Relaxed structures: I-43m Li3NbO4(100) on Pbca PdSe2(001)

1 cell of Li3NbO4(100) on 2 of PdSe2(001), with [001] along [110]; the film is strained by −0.2% and −2.3% in the plane and +1.4% along its normal. The learned potential PET-MAD placed the film on the substrate, for up to three pairs of terminations. DFT then relaxed up to 6 Å on each side of the interface, with the rest of the substrate held and the rest of the film rigid, and the same atoms of each slab alone.

The interface (60 Li, 20 Nb, 80 O, 24 Pd and 48 Se atoms), relaxed in r2SCAN+rVV10:
232
Lattice="5.7768 5.9009 0 -5.7768 5.9009 0 0 0 56" pbc="T T F"
Se -0.633 5.23 6.723
Se -2.249 8.18 6.722
Se 3.528 8.18 6.722
Se -0.633 11.131 6.723
Pd -0.022 2.988 7.512
Pd -2.861 5.936 7.508
Pd 2.916 5.936 7.508
Pd -0.022 8.889 7.512
Se 0.643 0.716 8.166
Se -3.524 3.667 8.167
Se 2.252 3.667 8.167
Se 0.643 6.617 8.166
Se -0.642 3.641 10.534
Se -2.246 6.592 10.533
Se 3.531 6.592 10.533
Se -0.642 9.542 10.534
Pd 0 0 11.238
Pd -2.888 2.95 11.238
Pd 2.888 2.95 11.238
Pd 0 5.901 11.238
Se 0.646 2.25 11.96
Se -3.534 5.2 11.96
Se 2.242 5.2 11.96
Se 0.646 8.151 11.96
Se -0.646 5.2 14.389
Se -2.242 8.151 14.389
Se 3.534 8.151 14.389
Se -0.646 11.101 14.389
Pd 0 2.95 15.111
Pd -2.888 5.901 15.111
Pd 2.888 5.901 15.111
Pd 0 8.851 15.111
Se 0.646 0.701 15.832
Se -3.534 3.651 15.832
Se 2.242 3.651 15.832
Se 0.646 6.601 15.832
Se -0.646 3.651 18.261
Se -2.242 6.601 18.261
Se 3.534 6.601 18.261
Se -0.646 9.552 18.261
Pd 0 0 18.983
Pd -2.888 2.95 18.983
Pd 2.888 2.95 18.983
Pd 0 5.901 18.983
Se 0.646 2.25 19.705
Se -3.534 5.2 19.705
Se 2.242 5.2 19.705
Se 0.646 8.151 19.705
Se -0.646 5.2 22.134
Se -2.242 8.151 22.134
Se 3.534 8.151 22.134
Se -0.646 11.101 22.134
Pd 0 2.95 22.856
Pd -2.888 5.901 22.856
Pd 2.888 5.901 22.856
Pd 0 8.851 22.856
Se 0.647 0.699 23.57
Se 2.243 3.649 23.57
Se -3.536 3.65 23.569
Se 0.645 6.601 23.569
Se -0.66 3.719 25.898
Se 3.532 6.639 25.92
Se -2.239 6.663 25.964
Se -0.664 9.594 25.967
Pd 0.013 0.045 26.615
Pd -2.911 3.004 26.584
Pd 0.023 5.953 26.629
Pd 2.866 3.009 26.674
Se 0.612 2.295 27.339
Se -3.533 5.232 27.37
Se 2.254 5.257 27.408
Se 0.659 8.187 27.372
O 1.559 3.997 29.932
O -4.204 7.311 29.946
O -1.235 1.294 30.013
O -1.236 4.119 29.99
Li -2.667 5.629 30.025
Li -0.022 5.724 30.025
Li 3.137 5.727 30.038
O -1.427 7.205 30.007
Li 0.115 8.624 30.026
Li 2.983 8.614 29.982
O -1.429 10.021 30.006
Li -0.015 11.498 30.032
O 1.564 7.15 30.205
O 1.548 10.068 30.209
Nb -0.016 2.712 30.255
Nb -2.651 8.611 30.28
O 0.112 2.715 32.116
Nb -4.217 4.369 32.056
Nb 1.558 6.955 32.053
O -2.768 8.614 32.132
Li -1.247 4.311 32.245
O -2.813 5.599 32.222
O 0.154 5.725 32.219
O 2.962 5.725 32.224
Li 4.53 7.014 32.241
O 0.155 11.499 32.224
Li -1.411 7.005 32.252
O 0.213 8.611 32.301
O 2.902 8.613 32.303
Li -1.413 10.221 32.253
Li 1.551 4.17 32.399
Li -4.223 7.155 32.395
Li 0.161 2.711 34.149
O 1.559 7.26 34.219
Li -2.823 8.614 34.161
O 1.557 9.964 34.219
O -1.383 4.133 34.307
Li -0.009 5.591 34.282
Li 3.123 5.593 34.281
Li -2.652 5.732 34.281
O -1.278 7.19 34.308
O 4.394 7.191 34.308
O -1.278 10.035 34.309
Li -0.009 11.633 34.281
O 1.555 4.166 34.429
O -4.218 7.158 34.428
Nb -2.587 2.711 34.471
Nb -0.074 8.612 34.47
Nb 1.557 4.363 36.297
Nb -4.219 6.96 36.296
O 0.133 8.609 36.335
O 2.984 8.616 36.338
O 0.219 2.705 36.55
Li -1.423 4.314 36.487
O 0.155 5.59 36.462
O 2.957 5.594 36.46
O -2.816 5.733 36.461
Li -1.244 7.015 36.488
Li 4.362 7.008 36.488
O -2.881 8.619 36.547
Li -1.251 10.218 36.488
O 0.159 11.63 36.461
Li 1.56 7.17 36.618
Li 1.553 10.056 36.617
Li 0.167 8.61 38.373
Li 2.942 8.617 38.375
O -1.281 4.134 38.543
O 1.552 4.065 38.453
Li -2.651 5.591 38.522
Li -0.014 5.733 38.52
Li 3.122 5.738 38.522
O -1.379 7.193 38.544
O 4.5 7.185 38.543
O -4.212 7.257 38.453
O -1.384 10.037 38.541
Li -0.008 11.485 38.522
Nb -0.079 2.711 38.707
O 1.561 7.157 38.665
Nb -2.585 8.614 38.709
O 1.554 10.07 38.666
Nb -4.22 4.363 40.535
Nb 1.558 6.96 40.533
O 0.133 2.708 40.573
O -2.793 8.616 40.576
Li -1.251 4.317 40.726
O -2.82 5.594 40.697
O 0.159 5.729 40.698
O 2.96 5.733 40.699
Li -1.415 7.008 40.726
Li 4.533 7.015 40.725
Li -1.423 10.215 40.725
O 0.155 11.491 40.7
O 0.219 8.606 40.788
O 2.896 8.619 40.785
Li 1.553 4.155 40.855
Li -4.217 7.17 40.855
Li 0.167 2.709 42.611
Li -2.834 8.617 42.613
O 1.565 7.257 42.691
O 1.552 9.966 42.691
O -1.384 4.136 42.779
Li -0.008 5.585 42.76
Li 3.126 5.591 42.76
Li -2.655 5.739 42.76
O -1.277 7.185 42.781
O 4.397 7.193 42.782
O -1.281 10.035 42.781
Li -0.014 11.634 42.758
Nb -2.585 2.713 42.947
O 1.554 4.169 42.904
O -4.216 7.157 42.903
Nb -0.079 8.612 42.945
Nb 1.557 4.363 44.773
Nb -4.219 6.96 44.772
O 0.133 8.609 44.811
O 2.984 8.616 44.814
O 0.155 5.593 44.929
O 2.96 5.593 44.929
O -2.818 5.729 44.929
O 0.155 11.63 44.929
O 0.225 2.711 45.016
Li -1.413 4.315 44.961
Li -1.254 7.011 44.962
Li 4.367 7.01 44.961
O -2.886 8.611 45.015
Li -1.254 10.215 44.962
Li 1.554 7.157 45.057
Li 1.555 10.069 45.06
Li 0.159 8.612 46.803
Li 2.952 8.611 46.798
O 1.559 4.066 46.933
O -4.219 7.255 46.934
O -1.287 4.141 47.011
Li -2.646 5.593 46.984
Li -0.019 5.729 46.982
Li 3.13 5.729 46.986
O -1.374 7.183 47.01
O 4.487 7.184 47.012
O -1.373 10.039 47.01
Li -0.019 11.495 46.988
O 1.557 7.13 47.094
O 1.56 10.094 47.094
Nb -0.09 2.711 47.185
Nb -2.571 8.611 47.185
Nb 1.558 7.04 48.948
Nb 1.559 10.179 48.949
O 0.121 2.709 49.032
O -2.781 8.609 49.031
Li 1.557 4.206 49.197
Li -1.266 4.317 49.214
O -2.833 5.53 49.243
O 0.173 5.79 49.244
O 2.942 5.787 49.238
Li -1.395 7.011 49.212
Li 4.501 7.019 49.216
Li -4.221 7.118 49.194
Li -1.395 10.214 49.209
O 0.176 11.432 49.238
O 0.279 8.611 49.293
O 2.836 8.605 49.303

The strained slab of I-43m Li3NbO4(100) alone (60 Li, 20 Nb and 80 O atoms), relaxed in r2SCAN+rVV10:
160
Lattice="5.7768 5.9009 0 -5.7768 5.9009 0 0 0 33.6" pbc="T T F"
O 1.558 3.99 7.09
O -4.218 7.332 7.094
O -1.225 1.308 7.174
O -1.225 4.116 7.175
Li -2.662 5.619 7.199
Li -0.006 5.71 7.199
Li 3.116 5.707 7.198
O -1.437 7.209 7.175
Li 0.117 8.614 7.189
Li 2.997 8.613 7.19
O -1.437 10.017 7.175
Li -0.005 11.517 7.2
O 1.558 7.149 7.384
O 1.557 10.075 7.384
Nb 0.003 2.712 7.466
Nb -2.664 8.613 7.467
Nb -4.219 4.369 9.23
Nb 1.557 6.956 9.23
O 0.112 2.712 9.319
O -2.774 8.614 9.319
Li -1.251 4.319 9.435
O -2.817 5.601 9.407
O 0.154 5.724 9.407
O 2.96 5.724 9.408
Li -1.413 7.004 9.436
Li 4.526 7.005 9.436
Li -1.414 10.222 9.436
O 0.154 11.502 9.407
O 0.214 8.613 9.483
O 2.901 8.613 9.483
Li 1.556 4.173 9.604
Li -4.221 7.153 9.602
Li 0.156 2.712 11.348
Li -2.821 8.614 11.349
O 1.558 7.262 11.404
O 1.557 9.965 11.403
O -1.385 4.135 11.492
Li -0.012 5.596 11.467
Li 3.123 5.598 11.467
Li -2.653 5.73 11.466
O -1.278 7.191 11.492
O 4.392 7.191 11.493
O -1.278 10.036 11.492
Li -0.012 11.63 11.466
O 1.555 4.166 11.614
O -4.219 7.16 11.613
Nb -2.591 2.712 11.655
Nb -0.072 8.614 11.653
Nb 1.556 4.364 13.48
Nb -4.22 6.962 13.479
O 0.132 8.61 13.518
O 2.983 8.618 13.521
O 0.155 5.592 13.645
O 2.956 5.596 13.643
O -2.817 5.735 13.644
O 0.158 11.631 13.643
O 0.218 2.707 13.733
Li -1.424 4.315 13.67
Li -1.245 7.016 13.671
Li 4.361 7.01 13.671
O -2.882 8.62 13.73
Li -1.251 10.22 13.671
Li 1.559 7.172 13.8
Li 1.552 10.057 13.8
O 1.551 4.067 15.636
O -4.212 7.259 15.636
Li 0.166 8.611 15.556
Li 2.942 8.619 15.558
O -1.282 4.136 15.726
Li -2.652 5.593 15.704
Li -0.015 5.735 15.704
Li 3.121 5.74 15.705
O -1.38 7.195 15.727
O 4.499 7.187 15.726
O -1.385 10.038 15.724
Li -0.009 11.487 15.705
O 1.56 7.159 15.848
O 1.553 10.071 15.849
Nb -0.08 2.713 15.89
Nb -2.586 8.615 15.892
Nb -4.22 4.364 17.718
Nb 1.557 6.962 17.716
O 0.132 2.709 17.756
O -2.794 8.618 17.759
Li -1.251 4.319 17.909
O -2.82 5.596 17.881
O 0.158 5.73 17.881
O 2.959 5.735 17.882
Li -1.416 7.01 17.909
Li 4.532 7.016 17.908
Li -1.424 10.216 17.908
O 0.154 11.493 17.883
Li 1.552 4.157 18.038
Li -4.218 7.172 18.038
O 0.218 8.607 17.971
O 2.895 8.62 17.968
Li 0.166 2.711 19.794
Li -2.835 8.619 19.796
Li -0.009 5.586 19.943
Li 3.125 5.593 19.942
Li -2.655 5.74 19.943
O 1.564 7.259 19.874
O 1.551 9.967 19.874
Li -0.015 11.636 19.941
O -1.385 4.138 19.962
O -1.277 7.187 19.964
O 4.397 7.195 19.965
O -1.282 10.037 19.964
Nb -2.586 2.714 20.13
O 1.553 4.17 20.087
O -4.216 7.159 20.086
Nb -0.08 8.614 20.128
Nb 1.556 4.364 21.956
Nb -4.22 6.962 21.954
O 0.132 8.61 21.994
O 2.983 8.618 21.997
Li -1.414 4.316 22.144
O 0.155 5.595 22.112
O 2.959 5.595 22.112
O -2.819 5.73 22.112
Li -1.255 7.012 22.145
Li 4.366 7.012 22.144
Li -1.255 10.216 22.145
O 0.155 11.632 22.112
O 0.224 2.713 22.198
Li 1.554 7.159 22.24
O -2.887 8.613 22.198
Li 1.554 10.07 22.243
Li 0.158 8.613 23.986
Li 2.951 8.612 23.981
O 1.558 4.067 24.116
O -4.22 7.256 24.117
O -1.288 4.142 24.194
Li -2.647 5.595 24.167
Li -0.02 5.731 24.165
Li 3.129 5.731 24.169
O -1.374 7.184 24.193
O 4.487 7.186 24.195
O -1.374 10.041 24.193
Li -0.02 11.497 24.171
O 1.556 7.131 24.277
O 1.559 10.095 24.277
Nb -0.091 2.713 24.368
Nb -2.572 8.613 24.368
Nb 1.557 7.042 26.131
Nb 1.558 10.181 26.131
O 0.121 2.711 26.215
O -2.782 8.611 26.214
Li 1.556 4.207 26.38
Li -1.267 4.319 26.397
O -2.834 5.532 26.426
O 0.173 5.791 26.427
O 2.941 5.788 26.421
Li -1.396 7.013 26.395
Li 4.5 7.021 26.399
Li -4.221 7.12 26.377
Li -1.396 10.216 26.392
O 0.175 11.434 26.421
O 0.279 8.613 26.476
O 2.835 8.607 26.486
